Relaxed structures from a DFT study of one In atom on free-standing monolayer 1T-PtS2 with two S vacancies, one in each face and as close as they can be

They can include metastable forms and reference structures, such as a clean host or a free molecule. Learned potentials proposed many of the starting structures, and made any amorphous part.

A slab (InPt16S30, net moment 1 μB), relaxed in r2SCAN+rVV10:
47
Lattice="14.0943 0 0 -7.0471 12.206 0 0 0 16" pbc="T T F"
S 0.851 2.472 6.122
S -0.886 5.577 6.124
S -2.662 8.653 6.124
S 0.895 8.656 6.122
S -4.483 11.71 6.122
S 7.949 2.542 6.227
S 11.459 2.51 6.186
S 4.418 2.553 6.203
S 2.66 5.588 6.157
S 6.174 5.616 6.227
S 9.689 5.596 6.198
S 4.456 8.699 6.185
S 7.902 8.672 6.186
S -0.88 11.718 6.157
S 2.713 11.719 6.185
Pt 2.589 1.497 7.322
Pt -0.746 1.383 7.424
Pt 6.156 1.528 7.442
Pt 0.873 4.545 7.356
Pt -2.623 4.55 7.408
Pt 4.399 4.571 7.442
Pt -0.882 7.63 7.357
Pt 2.659 7.645 7.384
Pt -4.42 7.663 7.408
Pt -2.677 10.694 7.356
Pt 0.901 10.689 7.384
Pt -6.224 10.872 7.424
Pt 9.735 1.523 7.462
Pt 7.938 4.585 7.461
Pt 6.185 7.672 7.462
Pt 4.452 10.71 7.477
S 4.333 0.493 8.636
S -0.846 3.535 8.625
S 2.591 3.509 8.636
S -2.629 6.622 8.627
S 0.874 6.608 8.608
S -4.41 9.71 8.625
S -0.889 9.662 8.607
S 2.629 9.658 8.63
S 7.938 0.496 8.671
S 11.556 0.497 8.672
S 6.164 3.561 8.706
S 9.718 3.565 8.697
S 4.397 6.629 8.671
S 7.945 6.637 8.697
S 6.207 9.762 8.672
In 0.562 0.326 9.879

A slab (InPt16S30, net moment 1 μB), relaxed in r2SCAN+rVV10:
47
Lattice="14.0943 0 0 -7.0471 12.206 0 0 0 16" pbc="T T F"
S 1.001 2.651 6.411
S 4.616 2.618 6.465
S 2.682 5.581 6.522
S 7.944 8.466 6.491
S -4.457 11.652 6.549
S 6.243 5.552 6.585
S -2.632 8.633 6.578
S 0.9 8.662 6.556
S 4.498 8.721 6.59
S -0.857 11.692 6.603
S 8.034 2.517 6.725
S 9.744 5.511 6.699
S -0.917 5.588 6.666
S 2.726 11.744 6.753
S 11.629 2.406 7.286
In -0.09 0.757 7.614
Pt 2.669 1.525 7.705
Pt 0.922 4.599 7.823
Pt 4.442 4.561 7.797
Pt -4.397 7.627 7.84
Pt 2.688 7.633 7.771
Pt 6.202 7.598 7.833
Pt -0.862 7.655 7.841
Pt 7.894 10.601 7.798
Pt -2.662 10.679 7.807
Pt 6.166 1.512 7.861
Pt 7.951 4.561 7.93
Pt 0.9 10.669 7.866
Pt 4.472 10.641 7.993
Pt 9.654 1.469 8.133
Pt -2.602 4.646 8.068
S 4.323 0.52 9.011
S 2.677 3.51 8.995
S 0.948 6.647 9.05
S 6.147 3.549 9.115
S 4.407 6.601 9.059
S 7.94 6.618 9.117
S -2.629 6.731 9.148
S 2.63 9.59 9.089
S 6.251 9.613 9.105
S -4.396 9.659 9.052
S -0.882 9.672 9.079
S 7.816 0.443 9.195
S 9.653 3.604 9.336
Pt 12.508 1.94 9.371
S -0.702 4.004 9.432
S 11.125 0.159 9.589

A slab (InPt16S30, net moment 1 μB), relaxed in r2SCAN+rVV10:
47
Lattice="14.0943 0 0 -7.0471 12.206 0 0 0 16" pbc="T T F"
S 0.998 2.584 6.31
S 4.457 2.568 6.437
S 2.662 5.569 6.435
S -2.644 8.623 6.401
S 0.899 8.644 6.418
S 7.903 8.585 6.399
S -4.469 11.697 6.383
S -0.864 11.688 6.443
S 7.983 2.519 6.521
S 11.399 2.476 6.521
S 9.718 5.538 6.494
S -0.887 5.555 6.465
S 6.19 5.587 6.478
S 4.483 8.729 6.477
S 2.713 11.712 6.536
In 13.423 0.899 7.235
Pt 2.65 1.482 7.599
Pt -2.676 10.672 7.627
Pt 7.869 10.775 7.638
Pt 6.161 1.513 7.707
Pt 0.888 4.543 7.695
Pt 4.408 4.554 7.712
Pt 7.943 4.565 7.746
Pt -0.875 7.62 7.666
Pt 2.677 7.632 7.658
Pt 9.681 7.635 7.669
Pt 6.195 7.654 7.732
Pt 0.898 10.668 7.699
Pt 9.684 1.49 7.844
Pt -2.614 4.549 7.772
Pt 4.479 10.708 7.819
S -4.452 9.707 8.848
S 4.337 0.479 8.89
S 2.63 3.485 8.925
S -2.648 6.642 8.93
S 0.912 6.615 8.905
S 4.41 6.614 8.944
S 2.646 9.637 8.936
S -0.901 9.653 8.904
S 7.871 0.47 8.998
S 6.163 3.543 8.973
S 9.702 3.558 9.037
S 7.948 6.619 8.962
S 6.251 9.713 8.97
S -0.815 3.824 9.174
S 11.179 0.321 9.318
Pt 12.871 1.725 9.69

A slab (InPt16S30, net moment 1 μB), relaxed in r2SCAN+rVV10:
47
Lattice="14.0943 0 0 -7.0471 12.206 0 0 0 16" pbc="T T F"
In 6.472 11.9 6.12
S 0.827 2.465 7.329
S -0.911 5.59 7.305
S 2.637 5.598 7.33
S -2.684 8.662 7.305
S 0.869 8.666 7.296
S -4.522 11.73 7.329
S -0.904 11.731 7.33
S 11.444 2.517 7.377
S 4.404 2.57 7.372
S 7.923 2.565 7.394
S 6.16 5.619 7.394
S 9.663 5.606 7.375
S 4.442 8.718 7.366
S 7.879 8.694 7.378
S 2.701 11.734 7.366
Pt 2.582 1.517 8.524
Pt 0.849 4.554 8.539
Pt -0.904 7.642 8.541
Pt -2.701 10.704 8.54
Pt 13.258 1.354 8.575
Pt 6.132 1.538 8.618
Pt 9.71 1.534 8.646
Pt 4.375 4.582 8.618
Pt 7.916 4.597 8.645
Pt 11.454 4.564 8.594
Pt 2.634 7.656 8.56
Pt 6.16 7.683 8.646
Pt 9.656 7.677 8.594
Pt 0.877 10.699 8.56
Pt 7.779 10.845 8.576
Pt 4.444 10.73 8.68
S 4.321 0.509 9.816
S 7.913 0.509 9.844
S 2.578 3.527 9.816
S -0.868 3.555 9.816
S -2.656 6.631 9.803
S 0.859 6.61 9.775
S 4.374 6.639 9.844
S -4.424 9.716 9.817
S -0.915 9.685 9.775
S 2.615 9.673 9.799
S 11.517 0.517 9.879
S 6.139 3.571 9.88
S 9.696 3.574 9.878
S 7.92 6.65 9.878
S 6.183 9.756 9.879

A slab (InPt16S30, net moment 1 μB), relaxed in r2SCAN+rVV10:
47
Lattice="14.0943 0 0 -7.0471 12.206 0 0 0 16" pbc="T T F"
S 1.332 2.703 6.442
Pt -0.877 2.309 6.535
S 11.012 2.654 6.573
S -0.885 5.622 6.731
S 2.741 5.65 6.829
S 4.451 2.509 6.919
S 7.885 2.5 6.948
S 6.179 5.596 6.925
S 9.622 5.638 6.889
S -2.661 8.633 6.879
S 0.91 8.649 6.867
S -4.464 11.62 6.887
S -0.879 11.686 6.927
S 2.709 11.657 6.948
S 4.469 8.696 6.96
S 7.921 8.656 6.969
Pt 0.954 4.577 7.926
Pt 2.628 1.467 8.016
Pt 11.403 4.56 7.988
Pt 4.415 4.551 8.136
Pt -0.872 7.609 8.074
Pt 2.665 7.628 8.135
Pt -2.665 10.649 8.135
Pt 6.146 1.486 8.216
Pt 9.681 1.499 8.159
Pt 7.917 4.564 8.167
Pt -4.401 7.627 8.176
Pt 6.189 7.633 8.208
Pt 0.9 10.655 8.156
Pt 7.913 10.696 8.213
Pt 4.432 10.64 8.273
In 13.62 0.728 8.538
S -0.819 3.422 8.972
S 2.588 3.51 9.273
S 9.723 3.561 9.347
S -2.589 6.553 9.333
S 0.866 6.552 9.302
S 4.294 0.461 9.402
S 7.94 0.463 9.45
S 6.156 3.54 9.438
S 4.405 6.582 9.399
S 7.946 6.587 9.439
S -0.878 9.616 9.386
S 2.587 9.611 9.432
S -4.329 9.63 9.457
S 6.208 9.671 9.471
S 11.334 0.435 9.558

A slab (InPt16S30, net moment 1 μB), relaxed in r2SCAN+rVV10:
47
Lattice="14.0943 0 0 -7.0471 12.206 0 0 0 16" pbc="T T F"
S 1.006 2.612 6.441
S 7.921 8.568 6.544
S -4.43 11.669 6.528
S 4.48 2.568 6.569
S 2.678 5.564 6.551
S 6.207 5.572 6.614
S -2.629 8.622 6.561
S 0.905 8.648 6.563
S 4.503 8.721 6.598
S -0.854 11.686 6.602
S 7.988 2.529 6.698
S 9.716 5.522 6.668
S -0.897 5.569 6.653
S 2.715 11.723 6.727
S 11.541 2.424 7.027
In -0.39 0.78 7.463
Pt 2.666 1.484 7.727
Pt 0.91 4.574 7.842
Pt 4.419 4.551 7.845
Pt -4.403 7.628 7.824
Pt -0.863 7.635 7.834
Pt 2.689 7.629 7.784
Pt -6.17 10.704 7.786
Pt -2.656 10.666 7.793
Pt 6.157 1.509 7.866
Pt 7.943 4.563 7.927
Pt 6.206 7.636 7.865
Pt 0.9 10.662 7.865
Pt -2.602 4.614 8.013
Pt 4.465 10.667 7.985
Pt 9.655 1.465 8.074
S 4.33 0.481 9.04
S -4.408 9.678 9.032
S 2.646 3.486 9.053
S 6.151 3.54 9.134
S 0.941 6.63 9.052
S 4.415 6.608 9.074
S 7.951 6.624 9.121
S -2.645 6.695 9.111
S 2.651 9.61 9.081
S -0.887 9.655 9.076
S 6.265 9.68 9.113
S 7.832 0.454 9.172
S 9.669 3.581 9.269
S -0.756 3.999 9.428
Pt 12.536 1.917 9.467
S 11.089 0.201 9.558

A slab (InPt16S30, net moment 1 μB), relaxed in r2SCAN+rVV10:
47
Lattice="14.0943 0 0 -7.0471 12.206 0 0 0 16" pbc="T T F"
S 1.091 2.62 6.533
S 11.24 2.559 6.646
In 13.215 0.915 6.778
S -0.907 5.568 6.813
S 2.658 5.609 6.836
S 0.866 8.656 6.844
S 4.454 2.534 6.896
S 6.182 5.584 6.902
S 9.698 5.588 6.92
S 7.9 8.641 6.873
S -2.685 8.656 6.866
S 4.436 8.693 6.877
S -4.548 11.738 6.878
S -0.915 11.701 6.925
S 2.695 11.706 6.887
S 7.917 2.495 6.961
Pt 0.865 4.533 8.011
Pt 2.517 1.524 8.084
Pt 11.486 4.49 8.084
Pt 4.387 4.561 8.127
Pt -0.902 7.617 8.076
Pt 2.646 7.64 8.088
Pt 9.663 7.643 8.136
Pt 6.166 7.651 8.147
Pt -2.736 10.702 8.102
Pt 0.888 10.682 8.114
Pt 4.482 10.721 8.137
Pt 7.759 10.828 8.112
Pt 6.141 1.507 8.2
Pt 9.742 1.506 8.155
Pt 7.933 4.562 8.163
Pt -0.218 1.143 9.209
S -0.769 3.444 9.346
S 2.578 3.543 9.315
S -2.635 6.558 9.331
S 0.869 6.566 9.292
S -4.538 9.744 9.311
S -0.921 9.657 9.332
S 2.662 9.679 9.33
S 4.258 0.516 9.376
S 7.968 0.484 9.419
S 9.733 3.534 9.384
S 6.147 3.563 9.409
S 4.385 6.615 9.356
S 7.918 6.612 9.39
S 6.164 9.706 9.386
S 11.598 0.489 9.467
